Relaxed structures from a DFT study of Ru on Zn's site in ZnO (P63mc)

They can include metastable forms and reference structures, such as a clean host or a free molecule. Learned potentials proposed many of the starting structures, and made any amorphous part.

A periodic cell (O150RuZn149, net moment 4 μB), relaxed in HSE06:
300
Lattice="16.2469 0 0 -8.1234 14.0702 0 0 0 15.663" pbc="T T T"
Zn 6.493 1.876 -0.002
Zn -4.877 10.323 -0.002
O -0.166 1.972 1.857
O 3.324 1.928 1.956
O 6.51 1.878 1.984
O 9.739 1.879 1.981
O 12.959 1.883 1.975
O -1.65 4.72 1.975
O 1.62 4.695 1.98
O 4.881 4.708 1.983
O 8.121 4.693 1.983
O 11.364 4.695 1.98
O -3.257 7.51 1.981
O -0.001 7.508 1.983
O 3.247 7.508 1.984
O 6.498 7.504 1.982
O 9.744 7.505 1.983
O -4.871 10.307 1.984
O -1.624 10.318 1.984
O 1.623 10.319 1.982
O 4.869 10.318 1.984
O 8.111 10.302 1.983
O -6.506 13.04 1.956
O -3.247 13.131 1.985
O 0 13.131 1.984
O 3.245 13.131 1.983
O 6.492 13.133 1.98
Zn 4.882 0.937 2.605
Zn 8.123 0.936 2.608
Zn 11.351 0.935 2.607
Zn 14.567 0.936 2.597
Zn -0.026 3.801 2.597
Zn 3.258 3.771 2.609
Zn 6.495 3.753 2.604
Zn 9.743 3.754 2.605
Zn 12.988 3.757 2.599
Zn -1.633 6.586 2.607
Zn 1.624 6.572 2.605
Zn 4.874 6.575 2.608
Zn 8.121 6.567 2.606
Zn 11.368 6.569 2.605
Zn -3.248 9.382 2.608
Zn 0 9.383 2.607
Zn 3.246 9.382 2.608
Zn 6.491 9.375 2.608
Zn 9.746 9.382 2.604
Zn -4.869 12.187 2.605
Zn -1.624 12.194 2.608
Zn 1.622 12.192 2.607
Zn 4.868 12.192 2.605
Zn 8.111 12.177 2.61
Ru 1.471 1.025 2.734
O 4.89 0.935 4.597
O 8.132 0.935 4.595
O 11.376 0.936 4.594
O 14.633 0.94 4.585
O 0.003 3.741 4.585
O 13.001 3.75 4.589
O 3.256 3.751 4.601
O 6.501 3.752 4.594
O 9.75 3.751 4.592
O -1.621 6.564 4.594
O 1.625 6.561 4.593
O 4.874 6.57 4.595
O 8.123 6.566 4.593
O 11.374 6.565 4.592
O -3.242 9.374 4.595
O 0.003 9.378 4.593
O 3.249 9.38 4.594
O 6.495 9.378 4.595
O 9.749 9.378 4.594
O -4.864 12.181 4.597
O -1.621 12.192 4.596
O 1.627 12.192 4.593
O 4.878 12.196 4.593
O 8.127 12.188 4.601
O 1.669 0.912 4.818
Zn 6.514 1.877 5.219
Zn 9.753 1.877 5.218
Zn 12.999 1.875 5.215
Zn -1.624 4.689 5.215
Zn 1.627 4.686 5.218
Zn 4.882 4.697 5.219
Zn 8.126 4.69 5.216
Zn 11.374 4.689 5.213
Zn -3.248 7.499 5.218
Zn 0.002 7.503 5.217
Zn 3.248 7.504 5.217
Zn 6.5 7.503 5.219
Zn 9.749 7.502 5.216
Zn -4.867 10.304 5.219
Zn -1.622 10.316 5.218
Zn 1.625 10.318 5.219
Zn 4.873 10.319 5.217
Zn 8.121 10.308 5.219
Zn -3.245 13.129 5.222
Zn 0.003 13.13 5.218
Zn 3.251 13.13 5.217
Zn 6.503 13.132 5.218
Zn -0.013 1.883 5.259
Zn 3.314 1.898 5.276
Zn -6.486 13.064 5.276
O -0.007 1.88 7.236
O 6.505 1.876 7.205
O 9.751 1.877 7.203
O 13 1.874 7.2
O -1.622 4.689 7.2
O 1.625 4.689 7.205
O 4.878 4.693 7.205
O 8.125 4.69 7.202
O 11.374 4.689 7.2
O -3.249 7.501 7.203
O 0.001 7.504 7.202
O 3.25 7.504 7.203
O 6.5 7.503 7.205
O 9.749 7.502 7.202
O -4.871 10.312 7.205
O -1.623 10.316 7.204
O 1.625 10.318 7.204
O 4.874 10.317 7.203
O 8.122 10.313 7.205
O -3.246 13.13 7.209
O 0.003 13.131 7.204
O 3.25 13.131 7.202
O 6.5 13.132 7.205
O 3.271 1.884 7.251
O -6.496 13.109 7.251
Zn 1.632 0.933 7.821
Zn 4.892 0.931 7.848
Zn 8.129 0.937 7.829
Zn 11.373 0.937 7.825
Zn 14.616 0.933 7.841
Zn 0.001 3.759 7.841
Zn 3.254 3.765 7.844
Zn 6.501 3.752 7.829
Zn 9.749 3.753 7.826
Zn 12.998 3.751 7.822
Zn -1.624 6.566 7.825
Zn 1.625 6.568 7.826
Zn 4.875 6.569 7.83
Zn 8.125 6.565 7.828
Zn 11.373 6.564 7.827
Zn -3.246 9.376 7.829
Zn 0.001 9.379 7.829
Zn 3.249 9.38 7.829
Zn 6.497 9.377 7.83
Zn 9.749 9.378 7.829
Zn -4.859 12.182 7.848
Zn -1.62 12.191 7.829
Zn 1.626 12.193 7.829
Zn 4.873 12.192 7.826
Zn 8.114 12.183 7.844
O 1.625 0.937 9.816
O 4.881 0.935 9.829
O 8.125 0.937 9.814
O 11.37 0.937 9.81
O 14.618 0.936 9.824
O -0.001 3.756 9.824
O 3.252 3.758 9.825
O 6.5 3.753 9.814
O 9.747 3.752 9.812
O 12.994 3.754 9.807
O -1.625 6.569 9.81
O 1.624 6.57 9.811
O 4.874 6.568 9.815
O 8.123 6.566 9.814
O 11.372 6.566 9.812
O -3.248 9.379 9.814
O 0 9.38 9.814
O 3.248 9.38 9.814
O 6.497 9.379 9.815
O 9.748 9.378 9.814
O -4.868 12.189 9.829
O -1.622 12.192 9.814
O 1.624 12.194 9.814
O 4.87 12.192 9.811
O 8.119 12.189 9.825
Zn 0.002 1.875 10.435
Zn 3.25 1.876 10.434
Zn 6.504 1.879 10.443
Zn 9.748 1.877 10.438
Zn 12.991 1.88 10.433
Zn -1.631 4.694 10.433
Zn 1.626 4.697 10.438
Zn 4.879 4.693 10.443
Zn 8.124 4.691 10.439
Zn 11.371 4.691 10.437
Zn -3.251 7.504 10.438
Zn -0.001 7.505 10.438
Zn 3.249 7.505 10.439
Zn 6.499 7.504 10.44
Zn 9.747 7.503 10.439
Zn -4.874 10.312 10.443
Zn -1.625 10.317 10.44
Zn 1.624 10.318 10.439
Zn 4.873 10.317 10.439
Zn 8.123 10.312 10.443
Zn -6.498 13.131 10.434
Zn -3.244 13.129 10.447
Zn 0.001 13.132 10.44
Zn 3.248 13.132 10.438
Zn 6.494 13.127 10.438
O -0.005 1.878 12.425
O 3.249 1.878 12.422
O 6.5 1.879 12.427
O 9.744 1.878 12.423
O 12.985 1.882 12.416
O -1.636 4.698 12.416
O 1.628 4.698 12.42
O 4.876 4.693 12.427
O 8.121 4.692 12.424
O 11.368 4.693 12.422
O -3.253 7.507 12.423
O -0.002 7.506 12.423
O 3.249 7.506 12.424
O 6.497 7.505 12.425
O 9.745 7.505 12.424
O -4.877 10.315 12.427
O -1.626 10.319 12.425
O 1.623 10.319 12.425
O 4.872 10.317 12.424
O 8.122 10.315 12.427
O -6.501 13.131 12.422
O -3.248 13.131 12.428
O -0.001 13.133 12.425
O 3.247 13.132 12.423
O 6.493 13.125 12.42
Zn 1.626 0.937 13.038
Zn 4.874 0.938 13.045
Zn 11.366 0.938 13.047
Zn 14.607 0.934 13.021
Zn -0.004 3.766 13.021
Zn 3.249 3.754 13.044
Zn 9.745 3.753 13.048
Zn 12.992 3.755 13.046
Zn -1.628 6.571 13.047
Zn 8.122 6.567 13.05
Zn 11.37 6.568 13.048
Zn -0.002 9.381 13.049
Zn 3.248 9.381 13.049
Zn -4.875 12.193 13.045
Zn 1.623 12.195 13.049
Zn 8.121 12.193 13.044
Zn 8.121 0.938 13.051
Zn 6.498 3.754 13.053
Zn 1.624 6.571 13.051
Zn 4.873 6.568 13.051
Zn -3.251 9.382 13.051
Zn 6.496 9.38 13.051
Zn 9.746 9.38 13.053
Zn -1.625 12.194 13.053
Zn 4.869 12.192 13.051
O 1.617 0.942 15.029
O 4.874 0.935 15.028
O 8.118 0.938 15.035
O 11.361 0.937 15.031
O 14.592 0.928 15.002
O -0.007 3.783 15.002
O 3.245 3.758 15.027
O 6.495 3.753 15.038
O 9.744 3.754 15.034
O 12.992 3.755 15.031
O -1.63 6.576 15.031
O 1.623 6.572 15.036
O 4.872 6.568 15.036
O 8.121 6.567 15.035
O 11.369 6.569 15.034
O -3.252 9.384 15.035
O -0.002 9.382 15.035
O 3.247 9.381 15.035
O 6.495 9.381 15.036
O 9.745 9.383 15.038
O -4.872 12.195 15.028
O -1.625 12.194 15.038
O 1.621 12.195 15.035
O 4.867 12.192 15.036
O 8.116 12.195 15.027
Zn -0.031 1.894 15.556
Zn 3.25 1.877 15.652
Zn 9.74 1.878 15.658
Zn 12.985 1.878 15.652
Zn -1.633 4.699 15.651
Zn 1.623 4.693 15.652
Zn 4.869 4.691 15.661
Zn 8.119 4.691 15.66
Zn 11.367 4.693 15.658
Zn -3.255 7.509 15.658
Zn -0.003 7.507 15.658
Zn 3.248 7.506 15.66
Zn 6.497 7.505 15.659
Zn 9.744 7.507 15.66
Zn -1.627 10.319 15.66
Zn 1.622 10.319 15.658
Zn 4.872 10.317 15.66
Zn 8.12 10.322 15.661
Zn -6.499 13.131 15.652
Zn -3.252 13.134 15.66
Zn -0.002 13.133 15.66
Zn 3.245 13.133 15.658
Zn 6.495 13.132 15.652

A periodic cell (O150RuZn149, charge +2), relaxed in DD-r2SCAN (23.1% exact exchange):
300
Lattice="16.1289 0 0 -8.0644 13.968 0 0 0 15.5288" pbc="T T T"
Zn 1.612 4.672 0.006
Zn -1.6 10.235 0.006
Zn 4.823 10.235 0.006
Zn -0.086 1.926 0.072
Zn 3.309 1.926 0.072
Zn -4.827 10.138 0.072
Zn 8.05 10.138 0.073
Zn -3.13 13.078 0.072
Zn 6.353 13.078 0.073
O -6.453 13.037 1.757
O -0.004 1.858 2.004
O 3.227 1.858 2.004
O 6.447 1.86 1.963
O 9.676 1.861 1.958
O 12.905 1.861 1.963
O -1.61 4.652 1.963
O 1.612 4.653 1.97
O 4.833 4.652 1.963
O 8.062 4.657 1.958
O 11.29 4.657 1.958
O -0.002 7.449 1.962
O 3.225 7.449 1.962
O -3.228 7.456 1.963
O 6.451 7.456 1.963
O 9.676 7.454 1.963
O -4.845 10.244 2.004
O -1.617 10.245 1.97
O 1.612 10.244 1.962
O 4.84 10.245 1.97
O 8.068 10.244 2.004
O -3.23 13.041 2.004
O -0.007 13.035 1.963
O 3.23 13.035 1.963
O 6.453 13.041 2.004
Zn 1.611 0.903 2.571
Zn 4.855 0.942 2.628
Zn 8.067 0.932 2.585
Zn 11.285 0.932 2.585
Zn 14.496 0.942 2.628
Zn 0 3.741 2.611
Zn 3.223 3.741 2.611
Zn 6.453 3.728 2.585
Zn 9.676 3.725 2.578
Zn 12.899 3.728 2.585
Zn -1.614 6.519 2.585
Zn 1.612 6.524 2.586
Zn 4.837 6.519 2.585
Zn 8.061 6.515 2.585
Zn 11.291 6.515 2.585
Zn -3.212 9.305 2.611
Zn 0.003 9.31 2.586
Zn 3.22 9.31 2.586
Zn 6.435 9.305 2.611
Zn 9.676 9.291 2.628
Zn -4.864 12.12 2.57
Zn -1.601 12.096 2.611
Zn 1.612 12.105 2.585
Zn 4.824 12.096 2.611
Zn 8.087 12.12 2.571
O 1.611 0.904 4.545
O 9.676 3.725 4.547
O -4.864 12.119 4.545
O 8.087 12.12 4.545
O 4.838 0.932 4.583
O 8.062 0.931 4.552
O 11.29 0.931 4.552
O 14.514 0.932 4.583
O 0.001 3.724 4.571
O 3.222 3.724 4.571
O 6.449 3.724 4.552
O 12.903 3.724 4.552
O -1.615 6.518 4.552
O 1.612 6.519 4.553
O 4.838 6.518 4.552
O 8.063 6.52 4.552
O 11.289 6.52 4.552
O -3.226 9.315 4.571
O -0.001 9.312 4.553
O 3.224 9.312 4.553
O 6.45 9.315 4.571
O 9.676 9.311 4.583
O -1.616 12.104 4.571
O 1.612 12.107 4.552
O 4.839 12.104 4.571
Zn 0.003 1.864 5.171
Zn 3.22 1.863 5.171
Zn 6.461 1.869 5.182
Zn 9.676 1.865 5.168
Zn 12.891 1.869 5.182
Zn -1.619 4.659 5.176
Zn 1.612 4.666 5.184
Zn 4.843 4.659 5.176
Zn 8.065 4.655 5.168
Zn 11.287 4.655 5.168
Zn -3.228 7.444 5.176
Zn -0.002 7.45 5.171
Zn 3.225 7.45 5.171
Zn 6.451 7.444 5.176
Zn 9.676 7.437 5.182
Zn -4.837 10.247 5.171
Zn -1.606 10.239 5.184
Zn 1.612 10.244 5.171
Zn 4.829 10.239 5.184
Zn 8.06 10.247 5.171
Zn -6.453 13.037 5.238
Zn -3.229 13.032 5.171
Zn 0.003 13.04 5.176
Zn 3.22 13.04 5.176
Zn 6.452 13.032 5.171
O -0.003 1.866 7.149
O 3.226 1.866 7.149
O 9.676 1.864 7.139
O -1.618 4.657 7.145
O 4.841 4.657 7.145
O 8.064 4.655 7.139
O 11.288 4.655 7.139
O -3.229 7.446 7.145
O -0.002 7.45 7.141
O 3.225 7.45 7.141
O 6.452 7.446 7.145
O -4.838 10.24 7.149
O 1.612 10.244 7.141
O 8.061 10.24 7.149
O -3.223 13.037 7.149
O 0.001 13.04 7.145
O 3.222 13.04 7.145
O 6.446 13.037 7.149
O 6.454 1.865 7.15
O 12.898 1.865 7.15
O 1.612 4.657 7.152
O 9.676 7.445 7.15
O -1.614 10.243 7.152
O 4.837 10.243 7.152
O -6.453 13.037 7.239
Zn 4.847 0.937 7.754
Zn 8.069 0.934 7.76
Zn 11.283 0.934 7.76
Zn 14.505 0.937 7.754
Zn 1.611 0.982 7.75
Zn -0.007 3.739 7.758
Zn 3.23 3.739 7.758
Zn 6.455 3.729 7.76
Zn 9.676 3.725 7.755
Zn 12.897 3.729 7.76
Zn -1.612 6.52 7.757
Zn 1.612 6.524 7.759
Zn 4.835 6.52 7.757
Zn 8.062 6.512 7.76
Zn 11.29 6.512 7.76
Zn -3.218 9.3 7.758
Zn 0.004 9.309 7.759
Zn 3.219 9.309 7.759
Zn 6.441 9.3 7.758
Zn 9.676 9.301 7.754
Zn -4.796 12.08 7.751
Zn -1.599 12.104 7.758
Zn 1.612 12.103 7.757
Zn 4.822 12.104 7.758
Zn 8.019 12.08 7.751
O 4.837 0.931 9.734
O 8.063 0.93 9.733
O 11.288 0.93 9.733
O 14.515 0.931 9.734
O -0.001 3.729 9.734
O 3.224 3.729 9.734
O 6.45 3.726 9.733
O 9.676 3.725 9.727
O 12.902 3.726 9.733
O -1.612 6.52 9.729
O 1.612 6.52 9.73
O 4.835 6.52 9.729
O 8.062 6.519 9.733
O 11.29 6.519 9.733
O -3.224 9.31 9.734
O 0 9.311 9.73
O 3.223 9.311 9.73
O 6.447 9.31 9.734
O 9.676 9.313 9.734
O -1.611 12.104 9.734
O 1.612 12.103 9.729
O 4.834 12.104 9.734
O 1.611 0.947 9.772
O -4.826 12.098 9.772
O 8.049 12.098 9.772
Zn -6.453 13.037 9.977
Zn -0.031 1.887 10.348
Zn 3.254 1.887 10.348
Zn 6.461 1.869 10.344
Zn 9.676 1.866 10.343
Zn 12.891 1.869 10.344
Zn -1.62 4.663 10.342
Zn 1.612 4.666 10.343
Zn 4.843 4.663 10.342
Zn 8.066 4.654 10.343
Zn 11.286 4.654 10.343
Zn -3.224 7.441 10.342
Zn 6.447 7.441 10.342
Zn 9.676 7.437 10.344
Zn 0 7.451 10.343
Zn 3.223 7.451 10.343
Zn -4.834 10.206 10.348
Zn -1.606 10.239 10.343
Zn 1.612 10.241 10.343
Zn 4.829 10.239 10.343
Zn 8.057 10.206 10.348
Zn 0.008 13.038 10.342
Zn 3.215 13.038 10.342
Zn -3.191 13.05 10.348
Zn 6.414 13.05 10.348
O -0.009 1.864 12.33
O 3.232 1.864 12.33
O 6.449 1.862 12.32
O 9.676 1.864 12.316
O 12.903 1.862 12.32
O -1.617 4.656 12.317
O 1.612 4.652 12.32
O 4.84 4.656 12.317
O 8.064 4.655 12.316
O 11.288 4.655 12.316
O -3.229 7.447 12.317
O -0.002 7.449 12.316
O 3.225 7.449 12.316
O 6.452 7.447 12.317
O 9.676 7.451 12.32
O -4.842 10.236 12.33
O -1.618 10.245 12.32
O 1.612 10.244 12.316
O 4.841 10.245 12.32
O 8.065 10.236 12.33
O -3.222 13.043 12.33
O 0 13.039 12.317
O 3.223 13.039 12.317
O 6.445 13.043 12.33
Zn 4.855 0.941 12.943
Zn 8.069 0.934 12.93
Zn 11.283 0.934 12.93
Zn 14.497 0.941 12.943
Zn 1.612 1.019 12.894
Zn -0.008 3.749 12.932
Zn 3.231 3.749 12.932
Zn 6.455 3.729 12.93
Zn 9.676 3.725 12.932
Zn 12.897 3.729 12.93
Zn -1.612 6.52 12.928
Zn 1.612 6.524 12.929
Zn 4.835 6.52 12.928
Zn 8.062 6.512 12.93
Zn 11.29 6.512 12.93
Zn -3.21 9.294 12.932
Zn 0.003 9.31 12.929
Zn 3.22 9.31 12.929
Zn 6.433 9.294 12.932
Zn 9.676 9.292 12.943
Zn -4.764 12.062 12.894
Zn -1.59 12.1 12.932
Zn 1.612 12.103 12.928
Zn 4.813 12.1 12.932
Zn 7.988 12.062 12.894
O -6.453 13.037 13.071
O 4.825 0.924 14.92
O 8.06 0.925 14.903
O 11.292 0.925 14.903
O 14.527 0.924 14.92
O 0.006 3.718 14.907
O 3.217 3.718 14.907
O 6.443 3.725 14.903
O 9.676 3.725 14.903
O 12.909 3.725 14.903
O -1.61 6.521 14.9
O 1.612 6.517 14.901
O 4.833 6.521 14.9
O 8.059 6.525 14.903
O 11.293 6.525 14.903
O -3.229 9.322 14.907
O -0.002 9.313 14.901
O 3.226 9.313 14.901
O 6.452 9.322 14.908
O 9.676 9.327 14.92
O -1.624 12.103 14.907
O 1.612 12.1 14.9
O 4.847 12.102 14.907
O 1.612 0.924 14.997
O -4.846 12.109 14.997
O 8.069 12.109 14.997
Ru -6.453 13.037 15.198
Zn 6.471 1.875 15.527
Zn 9.676 1.863 15.519
Zn 12.881 1.875 15.527
Zn -1.618 4.67 15.526
Zn 4.842 4.669 15.526
Zn 8.063 4.656 15.519
Zn 11.289 4.656 15.519
Zn -3.218 7.439 15.526
Zn 6.441 7.439 15.526
Zn 9.676 7.426 15.527
Zn 0.003 7.452 15.523
Zn 3.22 7.452 15.523
Zn 1.612 10.238 15.523
Zn 0.012 13.034 15.526
Zn 3.211 13.034 15.526

A periodic cell (O150RuZn149, charge +1, net moment 5 μB), relaxed in DD-r2SCAN (23.1% exact exchange):
300
Lattice="16.1289 0 0 -8.0644 13.968 0 0 0 15.5288" pbc="T T T"
Zn -0.046 1.916 0.008
Zn 3.27 1.916 0.008
Zn -4.815 10.177 0.008
Zn 8.04 10.177 0.008
Zn -3.157 13.049 0.008
Zn 6.381 13.049 0.008
O 0.004 1.857 1.968
O 3.22 1.857 1.968
O 6.445 1.859 1.964
O 9.677 1.862 1.962
O 12.908 1.859 1.964
O -1.614 4.654 1.965
O 1.612 4.651 1.967
O 4.838 4.654 1.965
O 8.064 4.656 1.962
O 11.29 4.656 1.962
O -0.002 7.449 1.964
O 3.226 7.449 1.964
O -3.228 7.451 1.965
O 6.453 7.451 1.965
O 9.677 7.456 1.964
O -1.618 10.246 1.967
O 1.612 10.244 1.964
O 4.842 10.246 1.967
O -4.842 10.25 1.968
O 8.066 10.25 1.968
O -6.452 13.037 2.038
O -3.234 13.036 1.968
O -0.002 13.038 1.965
O 3.227 13.038 1.965
O 6.458 13.036 1.968
Zn 4.843 0.934 2.6
Zn 8.065 0.934 2.583
Zn 11.288 0.934 2.583
Zn 14.511 0.934 2.6
Zn 1.612 0.984 2.646
Zn -0.004 3.734 2.592
Zn 3.228 3.734 2.592
Zn 6.454 3.725 2.583
Zn 9.677 3.725 2.582
Zn 12.9 3.725 2.583
Zn -1.613 6.519 2.584
Zn 1.612 6.52 2.582
Zn 4.838 6.519 2.584
Zn 8.065 6.516 2.583
Zn 11.288 6.516 2.583
Zn -3.22 9.305 2.592
Zn 0.001 9.311 2.582
Zn 3.224 9.311 2.582
Zn 6.445 9.305 2.592
Zn 9.677 9.307 2.6
Zn -4.794 12.079 2.646
Zn -1.604 12.104 2.592
Zn 1.612 12.105 2.584
Zn 4.829 12.104 2.592
Zn 8.018 12.079 2.646
O 1.612 0.931 4.589
O 4.834 0.929 4.564
O 8.062 0.931 4.552
O 11.291 0.931 4.552
O 14.519 0.929 4.564
O 0 3.72 4.558
O 3.225 3.72 4.558
O 6.45 3.724 4.552
O 9.677 3.725 4.551
O 12.903 3.724 4.552
O -1.614 6.518 4.552
O 1.612 6.517 4.551
O 4.838 6.518 4.552
O 8.064 6.52 4.552
O 11.289 6.52 4.552
O -3.231 9.315 4.558
O -0.002 9.313 4.551
O 3.227 9.313 4.551
O 6.455 9.315 4.558
O 9.677 9.317 4.564
O -4.84 12.106 4.589
O -1.618 12.108 4.558
O 1.612 12.106 4.552
O 4.843 12.108 4.558
O 8.064 12.106 4.589
Zn -0.008 1.868 5.2
Zn 3.232 1.868 5.2
Zn 6.454 1.864 5.174
Zn 9.677 1.863 5.169
Zn 12.899 1.864 5.174
Zn -1.616 4.657 5.172
Zn 1.612 4.658 5.174
Zn 4.84 4.657 5.172
Zn 8.064 4.656 5.169
Zn 11.289 4.656 5.169
Zn -3.226 7.447 5.172
Zn 0 7.45 5.169
Zn 3.225 7.45 5.169
Zn 6.451 7.447 5.172
Zn 9.677 7.446 5.174
Zn -4.838 10.234 5.2
Zn -1.612 10.242 5.174
Zn 1.612 10.243 5.169
Zn 4.836 10.242 5.174
Zn 8.063 10.234 5.2
Zn -6.452 13.037 5.212
Zn -3.218 13.041 5.2
Zn 0.001 13.038 5.172
Zn 3.223 13.038 5.172
Zn 6.442 13.041 5.2
O 6.451 1.863 7.143
O 9.677 1.863 7.139
O 12.902 1.863 7.143
O -1.614 4.655 7.141
O 1.612 4.656 7.143
O 4.839 4.655 7.141
O 8.064 4.656 7.139
O 11.289 4.656 7.139
O -3.227 7.449 7.141
O -0.001 7.449 7.138
O 3.225 7.449 7.138
O 6.452 7.449 7.141
O 9.677 7.449 7.143
O -1.613 10.243 7.143
O 1.612 10.244 7.138
O 4.838 10.243 7.143
O -0.001 13.038 7.141
O 3.225 13.038 7.141
O 0.001 1.862 7.165
O 3.224 1.862 7.165
O -4.839 10.245 7.165
O 8.064 10.245 7.165
O -6.452 13.037 7.178
O -3.228 13.036 7.165
O 6.452 13.036 7.165
Zn 1.612 0.934 7.786
Zn 4.845 0.935 7.769
Zn 8.066 0.932 7.758
Zn 11.287 0.932 7.758
Zn 14.509 0.935 7.769
Zn -0.002 3.733 7.763
Zn 3.226 3.733 7.763
Zn 6.453 3.726 7.758
Zn 9.677 3.725 7.756
Zn 12.901 3.726 7.758
Zn -1.613 6.519 7.756
Zn 1.612 6.521 7.756
Zn 4.837 6.519 7.756
Zn 8.063 6.516 7.758
Zn 11.29 6.516 7.758
Zn -3.22 9.307 7.763
Zn 0.002 9.311 7.756
Zn 3.223 9.311 7.756
Zn 6.445 9.307 7.763
Zn 9.677 9.304 7.769
Zn -4.837 12.104 7.786
Zn -1.606 12.102 7.763
Zn 1.612 12.105 7.756
Zn 4.831 12.102 7.763
Zn 8.061 12.104 7.786
O 4.843 0.934 9.74
O 8.065 0.932 9.729
O 11.288 0.932 9.729
O 14.51 0.934 9.74
O -0.001 3.73 9.734
O 3.225 3.73 9.734
O 6.452 3.726 9.729
O 9.677 3.725 9.727
O 12.902 3.726 9.729
O -1.612 6.519 9.726
O 1.612 6.52 9.727
O 4.837 6.519 9.726
O 8.064 6.517 9.729
O 11.29 6.517 9.729
O -3.222 9.309 9.734
O 0.001 9.311 9.727
O 3.224 9.311 9.727
O 6.446 9.309 9.734
O 9.677 9.306 9.74
O -1.609 12.103 9.734
O 1.612 12.104 9.726
O 4.833 12.103 9.734
O 1.612 0.931 9.764
O -4.839 12.106 9.764
O 8.064 12.106 9.764
Zn -0.012 1.874 10.342
Zn 3.236 1.873 10.342
Zn 6.459 1.867 10.348
Zn 9.677 1.864 10.344
Zn 12.894 1.867 10.348
Zn -1.618 4.66 10.343
Zn 1.612 4.663 10.345
Zn 4.842 4.66 10.343
Zn 8.065 4.655 10.344
Zn 11.288 4.655 10.344
Zn -3.225 7.444 10.343
Zn 0 7.45 10.342
Zn 3.225 7.45 10.342
Zn 6.45 7.444 10.343
Zn 9.677 7.44 10.348
Zn -4.835 10.228 10.342
Zn -1.608 10.24 10.345
Zn 1.612 10.243 10.342
Zn 4.832 10.24 10.345
Zn 8.06 10.228 10.342
Zn -3.211 13.041 10.342
Zn 0.005 13.039 10.343
Zn 3.219 13.039 10.343
Zn 6.436 13.041 10.342
Zn -6.452 13.037 10.363
O -0.012 1.872 12.321
O 3.237 1.872 12.321
O 6.455 1.865 12.321
O 9.677 1.864 12.316
O 12.898 1.865 12.321
O -1.618 4.658 12.315
O 1.612 4.658 12.318
O 4.843 4.658 12.315
O 8.065 4.655 12.316
O 11.288 4.655 12.316
O -3.227 7.444 12.315
O -0.001 7.45 12.314
O 3.225 7.45 12.314
O 6.451 7.444 12.315
O 9.677 7.444 12.321
O -4.837 10.229 12.321
O -1.612 10.242 12.318
O 1.612 10.243 12.314
O 4.836 10.242 12.318
O 8.062 10.229 12.321
O -3.213 13.042 12.321
O 0.004 13.04 12.315
O 3.221 13.04 12.315
O 6.437 13.042 12.321
O -6.452 13.037 12.37
Zn 4.849 0.938 12.931
Zn 8.069 0.932 12.932
Zn 11.285 0.932 12.932
Zn 14.504 0.938 12.931
Zn 1.612 0.968 12.87
Zn -0.005 3.742 12.928
Zn 3.229 3.742 12.928
Zn 6.454 3.729 12.932
Zn 9.677 3.725 12.931
Zn 12.899 3.729 12.932
Zn -1.611 6.52 12.929
Zn 1.612 6.523 12.931
Zn 4.836 6.52 12.929
Zn 8.062 6.514 12.932
Zn 11.291 6.514 12.932
Zn -3.214 9.3 12.928
Zn 0.004 9.31 12.931
Zn 3.221 9.31 12.931
Zn 6.438 9.3 12.928
Zn 9.677 9.299 12.931
Zn -4.807 12.087 12.87
Zn -1.597 12.101 12.928
Zn 1.612 12.103 12.929
Zn 4.821 12.101 12.928
Zn 8.032 12.087 12.87
O 4.832 0.928 14.91
O 8.063 0.93 14.906
O 11.29 0.93 14.906
O 14.521 0.928 14.91
O 1.612 1.007 14.886
O -0.003 3.744 14.903
O 3.227 3.744 14.903
O 6.449 3.725 14.906
O 9.677 3.725 14.904
O 12.904 3.725 14.906
O -1.61 6.521 14.901
O 1.612 6.523 14.902
O 4.834 6.521 14.901
O 8.063 6.52 14.906
O 11.29 6.52 14.906
O -3.211 9.3 14.903
O 0.003 9.31 14.902
O 3.221 9.31 14.902
O 6.435 9.3 14.903
O 9.677 9.319 14.91
O -4.774 12.068 14.885
O -1.595 12.098 14.903
O 1.612 12.101 14.901
O 4.82 12.098 14.903
O 7.998 12.068 14.885
Zn 6.461 1.868 15.523
Zn 9.677 1.865 15.521
Zn 12.892 1.868 15.523
Zn -1.622 4.668 15.524
Zn 1.612 4.671 15.526
Zn 4.847 4.668 15.524
Zn 8.066 4.655 15.521
Zn 11.288 4.655 15.521
Zn -3.22 7.436 15.524
Zn 6.445 7.436 15.524
Zn 9.677 7.438 15.523
Zn 0.001 7.451 15.522
Zn 3.223 7.451 15.522
Zn -1.601 10.236 15.526
Zn 1.612 10.241 15.522
Zn 4.825 10.236 15.526
Ru -6.452 13.037 15.52
Zn 0.014 13.038 15.524
Zn 3.21 13.038 15.524
